Relaxed structures: F-43m GaAs(110) on F-43m BeTe(110)

1 cell of GaAs(110) on 1 of BeTe(110), with [1-10] along [1-10]; the film is strained by −0.1% and −0.1% in the plane and +0.2% along its normal. The learned potential PET-MAD placed the film on the substrate, for up to three pairs of terminations. DFT then relaxed up to 6 Å on each side of the interface, with the rest of the substrate held and the rest of the film rigid, and the same atoms of each slab alone.

The interface (12 As, 10 Be, 12 Ga and 10 Te atoms), relaxed in r2SCAN+rVV10:
44
Lattice="3.9915 0 0 0 5.6448 0 0 0 56" pbc="T T F"
Te 0.005 1.301 6.857
Be 2.001 2.413 7.498
Be 0.002 0.013 8.938
Te 1.998 4.237 9.021
Te 0.002 1.399 10.985
Be 1.998 2.812 11.012
Be 0 0 12.982
Te 1.996 4.234 12.982
Te 0 1.411 14.978
Be 1.996 2.822 14.978
Be 0 0 16.974
Te 1.996 4.234 16.974
Te 0 1.411 18.969
Be 1.996 2.822 18.969
Te 1.993 4.239 20.949
Be 3.988 0.004 20.957
Be 1.988 2.817 22.923
Te 3.984 1.411 22.955
Te 1.985 4.27 24.878
Be 3.981 0.042 24.998
As 3.983 1.272 26.848
Ga 1.988 2.661 27.011
As 1.986 4.148 28.93
Ga 3.982 5.563 28.882
As 3.98 1.313 30.896
Ga 1.984 2.725 30.911
As 1.985 4.141 32.9
Ga 3.981 5.554 32.9
As 3.981 1.319 34.9
Ga 1.985 2.732 34.9
As 1.985 4.141 36.901
Ga 3.981 5.554 36.901
As 3.981 1.319 38.902
Ga 1.985 2.732 38.902
As 1.985 4.141 40.903
Ga 3.981 5.554 40.903
As 3.981 1.319 42.904
Ga 1.985 2.732 42.904
As 1.987 4.115 44.919
Ga 3.983 5.538 44.886
As 3.985 1.328 46.884
Ga 1.99 2.745 46.988
Ga 3.978 5.149 48.47
As 1.983 3.959 49.143

The strained slab of F-43m GaAs(110) alone (12 As and 12 Ga atoms), relaxed in r2SCAN+rVV10:
24
Lattice="3.9915 0 0 0 5.6448 0 0 0 35.84" pbc="T T F"
As 3.979 1.14 6.677
Ga 1.983 2.326 7.357
Ga 3.981 5.575 8.831
As 1.985 4.154 8.933
As 3.981 1.299 10.895
Ga 1.985 2.72 10.936
As 1.985 4.141 12.916
Ga 3.981 5.554 12.916
As 3.981 1.319 14.917
Ga 1.985 2.732 14.917
As 1.985 4.141 16.918
Ga 3.981 5.554 16.918
As 3.981 1.319 18.919
Ga 1.985 2.732 18.919
As 1.985 4.141 20.919
Ga 3.981 5.554 20.919
As 3.981 1.319 22.92
Ga 1.985 2.732 22.92
As 1.987 4.115 24.936
Ga 3.983 5.538 24.903
As 3.985 1.328 26.901
Ga 1.99 2.745 27.005
Ga 3.978 5.149 28.486
As 1.983 3.959 29.159
